Relaxed structures from a DFT study of the reaction H* → H(g) (desorption of a radical) at a surface Al atom on otherwise clean AlAs(110)

They can include metastable forms and reference structures, such as a clean host or a free molecule. Learned potentials proposed many of the starting structures, and made any amorphous part.

A slab (Al30As30H13, net moment 1 μB), relaxed in r2SCAN+rVV10 with the first 24 atoms held:
73
Lattice="12.0183 0 0 0 11.331 0 0 0 22.5" pbc="T T F"
H 0 0.912 6
H 4.006 0.912 6
H 8.012 0.912 6
H 2.003 3.366 6.041
H 6.009 3.366 6.041
H 10.015 3.366 6.041
H 0 6.578 6
H 4.006 6.578 6
H 8.012 6.578 6
H 2.003 9.031 6.041
H 6.009 9.031 6.041
H 10.015 9.031 6.041
Al 0 0 7.29
Al 4.006 0 7.29
Al 8.012 0 7.29
As 2.003 4.249 7.29
As 6.009 4.249 7.29
As 10.015 4.249 7.29
Al 0 5.665 7.29
Al 4.006 5.665 7.29
Al 8.012 5.665 7.29
As 2.003 9.915 7.29
As 6.009 9.915 7.29
As 10.015 9.915 7.29
Al 6.009 2.751 9.25
As 0.003 1.35 9.314
As 4.004 1.343 9.32
As 8.014 1.344 9.319
Al 2.005 2.765 9.27
Al 10.017 2.761 9.269
As 0 7.01 9.321
As 4.004 7.005 9.326
As 8.012 7.021 9.31
Al 2.005 8.424 9.267
Al 6 8.427 9.271
Al 10.02 8.429 9.265
As 2.001 4.156 11.3
As 6.008 4.177 11.254
As 10.018 4.159 11.302
Al 0.006 5.591 11.303
Al 3.991 5.588 11.318
Al 8.022 5.591 11.276
As 1.999 9.815 11.3
As 6.004 9.818 11.308
As 10.024 9.832 11.29
Al 3.998 11.246 11.295
Al 8.009 11.245 11.292
Al 0.006 11.263 11.292
As 0.01 1.374 13.292
As 3.979 1.355 13.304
As 8.011 1.358 13.301
Al 5.988 2.741 13.263
As 0.009 7.013 13.318
As 4.01 6.972 13.326
As 8.025 7.07 13.252
Al 2.002 2.831 13.402
Al 10.016 2.781 13.374
Al 2.027 8.437 13.38
Al 5.97 8.442 13.393
Al 10.046 8.468 13.365
Al 8.159 5.259 14.822
Al 8.006 10.824 14.839
Al 0.008 10.851 14.837
Al 0.017 5.162 14.89
Al 4.003 10.827 14.852
As 5.946 4.35 15.115
Al 3.78 5.635 15.415
As 1.978 3.986 15.543
As 10.028 3.979 15.54
As 1.997 9.668 15.514
As 6.009 9.667 15.526
As 10.022 9.68 15.504
H 3.929 6.552 16.696

A slab (Al30As30H12), relaxed in r2SCAN+rVV10 with the first 24 atoms held:
72
Lattice="12.0183 0 0 0 11.331 0 0 0 22.5" pbc="T T F"
H 0 0.912 6
H 4.006 0.912 6
H 8.012 0.912 6
H 2.003 3.366 6.041
H 6.009 3.366 6.041
H 10.015 3.366 6.041
H 0 6.578 6
H 4.006 6.578 6
H 8.012 6.578 6
H 2.003 9.031 6.041
H 6.009 9.031 6.041
H 10.015 9.031 6.041
Al 0 0 7.29
Al 4.006 0 7.29
Al 8.012 0 7.29
As 2.003 4.249 7.29
As 6.009 4.249 7.29
As 10.015 4.249 7.29
Al 0 5.665 7.29
Al 4.006 5.665 7.29
Al 8.012 5.665 7.29
As 2.003 9.915 7.29
As 6.009 9.915 7.29
As 10.015 9.915 7.29
As 0 1.348 9.316
As 4.006 1.348 9.316
As 8.012 1.348 9.316
Al 2.003 2.762 9.268
Al 6.009 2.762 9.268
Al 10.015 2.762 9.268
As 0 7.013 9.316
As 4.006 7.013 9.316
As 8.012 7.013 9.316
Al 2.003 8.428 9.268
Al 6.009 8.428 9.268
Al 10.015 8.428 9.268
As 2.003 4.157 11.299
As 6.009 4.157 11.299
As 10.015 4.157 11.299
Al 0 5.587 11.29
Al 4.006 5.587 11.29
Al 8.012 5.587 11.29
As 2.003 9.822 11.299
As 6.009 9.822 11.299
As 10.015 9.822 11.299
Al 0 11.253 11.29
Al 4.006 11.253 11.29
Al 8.012 11.253 11.29
As 0 1.362 13.293
As 4.006 1.362 13.293
As 8.012 1.362 13.293
As 0 7.027 13.293
As 4.006 7.027 13.293
As 8.012 7.027 13.293
Al 2.003 2.785 13.377
Al 6.009 2.785 13.377
Al 10.015 2.785 13.377
Al 2.003 8.451 13.377
Al 6.009 8.451 13.377
Al 10.015 8.451 13.377
Al 0 5.179 14.846
Al 4.006 5.179 14.846
Al 8.012 5.179 14.846
Al 0 10.844 14.846
Al 4.006 10.844 14.846
Al 8.012 10.845 14.846
As 2.003 4.01 15.512
As 6.009 4.01 15.512
As 10.015 4.01 15.512
As 2.003 9.675 15.512
As 6.009 9.675 15.512
As 10.015 9.675 15.512
